Relaxed structures from a DFT study of gaseous SiBrI; name: bromoiodosilylene

They can include metastable forms and fragments. An ion may have rearranged or come apart. Learned potentials proposed many of the starting structures.

The neutral form of SiBrI (1 Br, 1 I and 1 Si atoms, singlet), relaxed in ωB97X-D3(BJ):
3
pbc="F F F"
Si -0.652 0.516 -0.542
Br -0.709 -1.68 -0.138
I 1.361 1.165 0.679

The cation of SiBrI (1 Br, 1 I and 1 Si atoms, charge +1, doublet), relaxed in ωB97X-D3(BJ):
3
pbc="F F F"
Si -0.244 0.281 -0.609
Br -1.677 0.239 0.955
I 1.922 -0.52 -0.346

The anion of SiBrI (1 Br, 1 I and 1 Si atoms, charge -1, doublet), relaxed in ωB97X-D3(BJ):
3
pbc="F F F"
Si -0.355 0.418 -0.934
Br -1.552 0.154 1.094
I 1.907 -0.572 -0.16
